Relaxed structures from a DFT study of Sc at the (11-21)[1-100] symmetric tilt grain boundary in hcp Ru

They can include metastable forms and reference structures, such as a clean host or a free molecule. Learned potentials proposed many of the starting structures, and made any amorphous part.

A slab (Ru159Sc, net moment 0.7 μB), relaxed in r2SCAN with the first 28 atoms held:
160
Lattice="9.3673 0 0 -4.6836 8.9433 0 0 0 37.85" pbc="T T F"
Ru 1.324 0.808 16.659
Ru 6.008 0.808 16.659
Ru -1.018 5.279 16.659
Ru 3.666 5.279 16.659
Ru -0.171 2.824 17.26
Ru 4.512 2.824 17.26
Ru -2.513 7.295 17.26
Ru 2.17 7.295 17.26
Ru 3.639 0.375 17.881
Ru 8.323 0.375 17.881
Ru 1.298 4.847 17.881
Ru 5.981 4.847 17.881
Ru 2.342 2.521 18.608
Ru 7.025 2.521 18.608
Ru 0 6.993 18.608
Ru 4.683 6.993 18.608
Ru 1.017 0.392 19.326
Ru 5.701 0.392 19.326
Ru -1.324 4.863 19.326
Ru 3.359 4.863 19.326
Ru 0.151 2.844 19.934
Ru 4.834 2.844 19.934
Ru -2.191 7.316 19.934
Ru 2.492 7.316 19.934
Ru 3.34 0.829 20.549
Ru 8.024 0.829 20.549
Ru 0.998 5.301 20.549
Ru 5.682 5.301 20.549
Ru 1.371 4.048 6.491
Ru 6.055 4.048 6.492
Ru -0.97 8.52 6.491
Ru 3.713 8.52 6.491
Ru 2.156 1.631 7.057
Ru 6.84 1.631 7.057
Ru -0.186 6.103 7.057
Ru 4.498 6.103 7.057
Ru -0.954 3.68 7.615
Ru 3.73 3.68 7.615
Ru -3.296 8.152 7.615
Ru 1.388 8.152 7.615
Ru -0.177 1.22 8.223
Ru 4.507 1.22 8.223
Ru -2.519 5.691 8.223
Ru 2.165 5.691 8.223
Ru 1.351 3.26 8.921
Ru 6.035 3.26 8.921
Ru -0.991 7.732 8.921
Ru 3.693 7.732 8.921
Ru 2.139 0.818 9.547
Ru 6.823 0.818 9.547
Ru -0.203 5.289 9.547
Ru 4.481 5.289 9.547
Ru -0.976 2.84 10.2
Ru 3.707 2.84 10.2
Ru -3.318 7.312 10.2
Ru 1.365 7.311 10.2
Ru -0.197 0.406 10.841
Ru 4.487 0.406 10.841
Ru -2.539 4.878 10.841
Ru 2.145 4.878 10.841
Ru 1.364 2.434 11.499
Ru 6.047 2.434 11.499
Ru -0.978 6.906 11.499
Ru 3.705 6.906 11.499
Ru -0.194 4.467 12.131
Ru 4.49 4.467 12.131
Ru -2.536 8.939 12.131
Ru 2.148 8.939 12.13
Ru -0.981 2.031 12.766
Ru 3.703 2.031 12.766
Ru -3.322 6.503 12.767
Ru 1.361 6.503 12.766
Ru 2.146 4.063 13.412
Ru 6.83 4.063 13.412
Ru -0.196 8.534 13.412
Ru 4.488 8.534 13.412
Ru 1.364 1.619 14.065
Ru 6.048 1.619 14.065
Ru -0.978 6.091 14.065
Ru 3.706 6.091 14.066
Ru -0.199 3.651 14.716
Ru 4.484 3.651 14.716
Ru -2.541 8.122 14.716
Ru 2.143 8.122 14.716
Ru 3.701 1.198 15.354
Ru 8.385 1.198 15.355
Ru 1.359 5.67 15.354
Ru 6.043 5.67 15.354
Ru 2.177 3.227 15.995
Ru 6.861 3.226 15.995
Ru -0.165 7.698 15.995
Ru 4.519 7.698 15.995
Ru 2.489 3.248 21.212
Ru 7.174 3.248 21.212
Ru 0.148 7.719 21.212
Ru 4.83 7.718 21.209
Ru 5.646 1.221 21.849
Ru 3.303 5.693 21.849
Ru 0.96 1.222 21.852
Ru -1.381 5.693 21.85
Ru 0.177 3.672 22.488
Ru 4.861 3.67 22.485
Ru -2.165 8.145 22.489
Ru 2.52 8.145 22.489
Ru 3.299 1.641 23.141
Ru 7.982 1.64 23.144
Ru 0.958 6.112 23.141
Ru 5.64 6.113 23.141
Ru 2.517 4.082 23.79
Ru 7.201 4.08 23.788
Ru 0.174 8.551 23.788
Ru 4.859 8.557 23.794
Ru 0.958 2.052 24.434
Ru 5.64 2.052 24.432
Ru -1.384 6.523 24.434
Ru 3.301 6.524 24.438
Ru 2.517 0.021 25.075
Ru 7.195 0.019 25.073
Ru 0.172 4.491 25.075
Ru 4.855 4.492 25.072
Ru 3.299 2.453 25.719
Ru 7.982 2.454 25.716
Ru 0.958 6.929 25.714
Ru 5.645 6.93 25.713
Ru 4.862 0.423 26.347
Ru 0.178 0.425 26.36
Ru -2.164 4.889 26.353
Ru 2.515 4.896 26.353
Ru 0.954 2.873 27.015
Ru 5.636 2.869 27.006
Ru -1.381 7.328 27.012
Ru 3.298 7.343 27.008
Ru 4.858 5.301 27.645
Ru 2.519 0.836 27.665
Ru 7.203 0.828 27.654
Ru 0.176 5.309 27.651
Ru -1.381 3.266 28.3
Ru 3.296 3.287 28.295
Ru -3.738 7.75 28.299
Ru 0.956 7.742 28.309
Ru 0.153 1.243 28.921
Ru 4.827 1.241 28.931
Ru -2.184 5.725 28.915
Ru 2.509 5.728 28.93
Ru 0.966 3.673 29.631
Ru 5.637 3.697 29.611
Ru -1.345 8.13 29.615
Ru 3.327 8.17 29.648
Ru 2.579 1.672 30.212
Ru 7.167 1.682 30.181
Ru 0.208 6.114 30.248
Ru 4.877 6.116 30.227
Ru -1.395 4.124 30.762
Ru 3.288 4.098 30.793
Ru -3.655 8.49 30.781
Ru 0.967 8.554 30.807
Ru 4.873 2.051 31.358
Ru -2.137 6.509 31.367
Ru 2.533 6.515 31.37
Sc 0.032 1.895 31.614

A slab (Ru160Sc, net moment 0.6 μB), relaxed in r2SCAN with the first 28 atoms held:
161
Lattice="9.3673 0 0 -4.6836 8.9433 0 0 0 37.85" pbc="T T F"
Ru 1.324 0.808 16.659
Ru 6.008 0.808 16.659
Ru -1.018 5.279 16.659
Ru 3.666 5.279 16.659
Ru -0.171 2.824 17.26
Ru 4.512 2.824 17.26
Ru -2.513 7.295 17.26
Ru 2.17 7.295 17.26
Ru 3.639 0.375 17.881
Ru 8.323 0.375 17.881
Ru 1.298 4.847 17.881
Ru 5.981 4.847 17.881
Ru 2.342 2.521 18.608
Ru 7.025 2.521 18.608
Ru 0 6.993 18.608
Ru 4.683 6.993 18.608
Ru 1.017 0.392 19.326
Ru 5.701 0.392 19.326
Ru -1.324 4.863 19.326
Ru 3.359 4.863 19.326
Ru 0.151 2.844 19.934
Ru 4.834 2.844 19.934
Ru -2.191 7.316 19.934
Ru 2.492 7.316 19.934
Ru 3.34 0.829 20.549
Ru 8.024 0.829 20.549
Ru 0.998 5.301 20.549
Ru 5.682 5.301 20.549
Sc -0.085 1.884 5.611
Ru 6.035 4.033 6.484
Ru 1.389 4.085 6.473
Ru 3.65 8.445 6.475
Ru -0.957 8.547 6.494
Ru 2.167 1.649 7.04
Ru 6.798 1.638 7.029
Ru -0.185 6.097 7.045
Ru 4.5 6.106 7.047
Ru -0.97 3.669 7.592
Ru 3.729 3.677 7.607
Ru 1.364 8.148 7.607
Ru -3.314 8.153 7.593
Ru -0.186 1.195 8.243
Ru -2.522 5.69 8.212
Ru 4.518 1.214 8.263
Ru 2.18 5.721 8.253
Ru 1.351 3.257 8.9
Ru 6.047 3.263 8.919
Ru -0.998 7.728 8.916
Ru 3.703 7.721 8.944
Ru 2.135 0.811 9.543
Ru 6.827 0.817 9.542
Ru -0.197 5.302 9.549
Ru 4.492 5.281 9.552
Ru -0.971 2.841 10.195
Ru 3.702 2.837 10.2
Ru -3.318 7.314 10.193
Ru 1.359 7.308 10.198
Ru 4.483 0.406 10.846
Ru -2.534 4.88 10.837
Ru 2.143 4.874 10.834
Ru -0.196 0.404 10.856
Ru 1.364 2.437 11.493
Ru 6.048 2.435 11.494
Ru -0.978 6.907 11.501
Ru 3.703 6.903 11.498
Ru -0.193 4.467 12.129
Ru 4.49 4.468 12.129
Ru -2.534 8.941 12.129
Ru 2.147 8.94 12.13
Ru -0.983 2.033 12.77
Ru 3.706 2.03 12.769
Ru -3.322 6.501 12.765
Ru 1.362 6.503 12.768
Ru 2.146 4.061 13.412
Ru 6.829 4.062 13.411
Ru -0.195 8.534 13.418
Ru 4.488 8.535 13.411
Ru 1.363 1.62 14.065
Ru 6.048 1.62 14.065
Ru -0.979 6.09 14.064
Ru 3.705 6.09 14.066
Ru 4.485 3.65 14.716
Ru -0.199 3.65 14.714
Ru -2.542 8.123 14.714
Ru 2.143 8.122 14.716
Ru 3.7 1.198 15.355
Ru 8.386 1.199 15.353
Ru 1.359 5.67 15.353
Ru 6.043 5.671 15.353
Ru 2.177 3.227 15.994
Ru 6.862 3.227 15.995
Ru -0.165 7.698 15.995
Ru 4.52 7.698 15.996
Ru 2.49 3.248 21.213
Ru 7.174 3.248 21.212
Ru 0.148 7.72 21.213
Ru 4.832 7.72 21.213
Ru 0.962 1.222 21.85
Ru -1.38 5.693 21.85
Ru 5.645 1.222 21.85
Ru 3.304 5.693 21.85
Ru 0.177 3.672 22.487
Ru 4.861 3.672 22.487
Ru -2.165 8.143 22.487
Ru 2.519 8.144 22.487
Ru 3.299 1.64 23.141
Ru 7.982 1.64 23.141
Ru 0.957 6.112 23.141
Ru 5.64 6.111 23.141
Ru 2.517 4.081 23.789
Ru 7.201 4.081 23.789
Ru 0.176 8.552 23.789
Ru 4.859 8.553 23.789
Ru 0.957 2.053 24.435
Ru 5.641 2.053 24.435
Ru -1.384 6.524 24.435
Ru 3.299 6.524 24.435
Ru 2.515 0.02 25.076
Ru 7.199 0.02 25.076
Ru 0.173 4.492 25.076
Ru 4.857 4.492 25.076
Ru 3.3 2.455 25.716
Ru 7.984 2.456 25.716
Ru 0.958 6.927 25.716
Ru 5.642 6.927 25.716
Ru 0.177 0.423 26.352
Ru 4.86 0.423 26.352
Ru -2.165 4.895 26.352
Ru 2.518 4.895 26.352
Ru 0.956 2.869 27.009
Ru 5.64 2.869 27.009
Ru -1.386 7.34 27.009
Ru 3.298 7.34 27.009
Ru 2.52 0.831 27.65
Ru 7.203 0.83 27.65
Ru 0.178 5.302 27.65
Ru 4.861 5.302 27.65
Ru -1.39 3.28 28.303
Ru 3.294 3.28 28.303
Ru -3.732 7.751 28.303
Ru 0.952 7.751 28.303
Ru 0.162 1.25 28.927
Ru 4.846 1.251 28.927
Ru -2.179 5.722 28.927
Ru 2.505 5.722 28.927
Ru 0.976 3.681 29.625
Ru 5.66 3.681 29.625
Ru -1.366 8.153 29.625
Ru 3.318 8.153 29.626
Ru 2.542 1.669 30.234
Ru 7.225 1.67 30.233
Ru 0.2 6.141 30.234
Ru 4.883 6.142 30.233
Ru -1.375 4.093 30.792
Ru 3.309 4.092 30.792
Ru -3.716 8.564 30.792
Ru 0.967 8.565 30.792
Ru 0.183 2.038 31.358
Ru 4.867 2.039 31.358
Ru -2.158 6.511 31.358
Ru 2.525 6.51 31.358

A slab (Ru159Sc, net moment 0.6 μB), relaxed in r2SCAN with the first 28 atoms held:
160
Lattice="9.3673 0 0 -4.6836 8.9433 0 0 0 37.85" pbc="T T F"
Ru 1.324 0.808 16.659
Ru 6.008 0.808 16.659
Ru -1.018 5.279 16.659
Ru 3.666 5.279 16.659
Ru -0.171 2.824 17.26
Ru 4.512 2.824 17.26
Ru -2.513 7.295 17.26
Ru 2.17 7.295 17.26
Ru 3.639 0.375 17.881
Ru 8.323 0.375 17.881
Ru 1.298 4.847 17.881
Ru 5.981 4.847 17.881
Ru 2.342 2.521 18.608
Ru 7.025 2.521 18.608
Ru 0 6.993 18.608
Ru 4.683 6.993 18.608
Ru 1.017 0.392 19.326
Ru 5.701 0.392 19.326
Ru -1.324 4.863 19.326
Ru 3.359 4.863 19.326
Ru 0.151 2.844 19.934
Ru 4.834 2.844 19.934
Ru -2.191 7.316 19.934
Ru 2.492 7.316 19.934
Ru 3.34 0.829 20.549
Ru 8.024 0.829 20.549
Ru 0.998 5.301 20.549
Ru 5.682 5.301 20.549
Ru 6.036 4.235 6.449
Ru 1.374 4.042 6.483
Ru 3.588 8.367 6.495
Ru -0.951 8.523 6.494
Sc 6.774 1.717 6.664
Ru 2.161 1.621 7.034
Ru -0.191 6.118 7.058
Ru 4.477 6.109 7.071
Ru -0.927 3.719 7.643
Ru 3.755 3.685 7.613
Ru -3.292 8.148 7.616
Ru 1.422 8.113 7.562
Ru -0.19 1.19 8.237
Ru 4.473 1.198 8.249
Ru 2.167 5.673 8.238
Ru -2.505 5.683 8.271
Ru 1.341 3.248 8.914
Ru 6.05 3.262 8.881
Ru -0.999 7.718 8.935
Ru 3.708 7.73 8.96
Ru 2.136 0.808 9.526
Ru 6.838 0.81 9.54
Ru -0.193 5.302 9.564
Ru 4.49 5.28 9.559
Ru -0.976 2.83 10.176
Ru 3.708 2.843 10.195
Ru -3.321 7.309 10.204
Ru 1.361 7.314 10.212
Ru -0.193 0.419 10.84
Ru 4.481 0.409 10.834
Ru -2.534 4.873 10.846
Ru 2.145 4.872 10.84
Ru 1.368 2.438 11.496
Ru 6.044 2.435 11.484
Ru -0.978 6.901 11.502
Ru 3.706 6.907 11.504
Ru 6.827 0.002 12.118
Ru -0.194 4.462 12.129
Ru 4.491 4.464 12.131
Ru -2.538 8.942 12.136
Ru -0.979 2.031 12.766
Ru 3.705 2.029 12.763
Ru -3.324 6.504 12.773
Ru 1.361 6.503 12.767
Ru 2.147 4.062 13.414
Ru 6.829 4.059 13.412
Ru -0.197 8.535 13.414
Ru 4.489 8.537 13.415
Ru 1.363 1.62 14.067
Ru 6.048 1.62 14.062
Ru -0.978 6.088 14.066
Ru 3.705 6.09 14.067
Ru -0.199 3.65 14.715
Ru 4.486 3.651 14.715
Ru -2.541 8.121 14.716
Ru 2.142 8.124 14.711
Ru 3.701 1.198 15.353
Ru 8.384 1.199 15.351
Ru 1.359 5.671 15.354
Ru 6.042 5.669 15.355
Ru 2.178 3.226 15.996
Ru 6.861 3.225 15.995
Ru -0.165 7.699 15.993
Ru 4.519 7.699 15.994
Ru 2.49 3.248 21.213
Ru 7.173 3.248 21.212
Ru 0.148 7.72 21.213
Ru 4.832 7.719 21.213
Ru 0.962 1.221 21.85
Ru -1.38 5.693 21.85
Ru 5.645 1.222 21.85
Ru 3.304 5.693 21.85
Ru 0.177 3.672 22.487
Ru 4.861 3.672 22.487
Ru -2.165 8.143 22.487
Ru 2.519 8.143 22.487
Ru 3.298 1.64 23.141
Ru 7.982 1.64 23.141
Ru 0.957 6.112 23.141
Ru 5.64 6.111 23.141
Ru 2.517 4.081 23.789
Ru 7.201 4.081 23.789
Ru 0.176 8.553 23.789
Ru 4.859 8.552 23.789
Ru 0.957 2.053 24.435
Ru 5.641 2.053 24.435
Ru -1.384 6.524 24.435
Ru 3.299 6.524 24.435
Ru 2.515 0.02 25.076
Ru 7.198 0.02 25.076
Ru 0.173 4.492 25.076
Ru 4.857 4.492 25.076
Ru 3.3 2.456 25.716
Ru 7.984 2.455 25.716
Ru 0.958 6.927 25.716
Ru 5.642 6.927 25.716
Ru 0.177 0.423 26.352
Ru 4.86 0.423 26.352
Ru -2.165 4.895 26.352
Ru 2.518 4.895 26.352
Ru 0.956 2.869 27.009
Ru 5.64 2.869 27.009
Ru -1.386 7.34 27.009
Ru 3.298 7.34 27.009
Ru 2.52 0.831 27.65
Ru 7.203 0.831 27.65
Ru 0.178 5.302 27.65
Ru 4.861 5.302 27.65
Ru -1.39 3.28 28.303
Ru 3.294 3.28 28.303
Ru -3.732 7.751 28.303
Ru 0.952 7.751 28.303
Ru 0.163 1.25 28.927
Ru 4.846 1.25 28.927
Ru -2.179 5.722 28.927
Ru 2.504 5.722 28.927
Ru 0.976 3.681 29.625
Ru 5.66 3.681 29.625
Ru -1.366 8.153 29.626
Ru 3.318 8.153 29.626
Ru 2.542 1.669 30.234
Ru 7.225 1.669 30.234
Ru 0.2 6.141 30.234
Ru 4.883 6.141 30.234
Ru -1.375 4.093 30.792
Ru 3.309 4.093 30.792
Ru -3.717 8.565 30.792
Ru 0.967 8.564 30.792
Ru 0.184 2.039 31.358
Ru 4.867 2.039 31.358
Ru -2.158 6.511 31.358
Ru 2.525 6.51 31.358
